Relaxed structures from a DFT study of gaseous SeMeBr; name: bromo(methyl)selenium

They can include metastable forms and fragments. An ion may have rearranged or come apart. Learned potentials proposed many of the starting structures.

The neutral form of SeMeBr (1 Br, 1 C, 3 H and 1 Se atoms, singlet), relaxed in ωB97X-D3(BJ):
6
pbc="F F F"
Se 0.25 -0.285 1.413
C 0.122 -0.352 -0.515
H -0.92 -0.289 -0.821
H 0.709 0.45 -0.959
H 0.537 -1.319 -0.806
Br -0.697 1.796 1.688

The cation of SeMeBr (1 Br, 1 C, 3 H and 1 Se atoms, charge +1, doublet), relaxed in ωB97X-D3(BJ):
6
pbc="F F F"
Se 0.185 -0.143 1.401
C 0.132 -0.395 -0.501
H -0.91 -0.365 -0.822
H 0.713 0.401 -0.969
H 0.577 -1.374 -0.686
Br -0.697 1.877 1.577

The anion of SeMeBr (1 Br, 1 C, 3 H and 1 Se atoms, charge -1, doublet), relaxed in ωB97X-D3(BJ):
6
pbc="F F F"
Se 0.376 -0.487 1.469
C 0.156 -0.429 -0.461
H -0.9 -0.315 -0.706
H 0.709 0.417 -0.867
H 0.538 -1.361 -0.886
Br -0.879 2.176 1.451
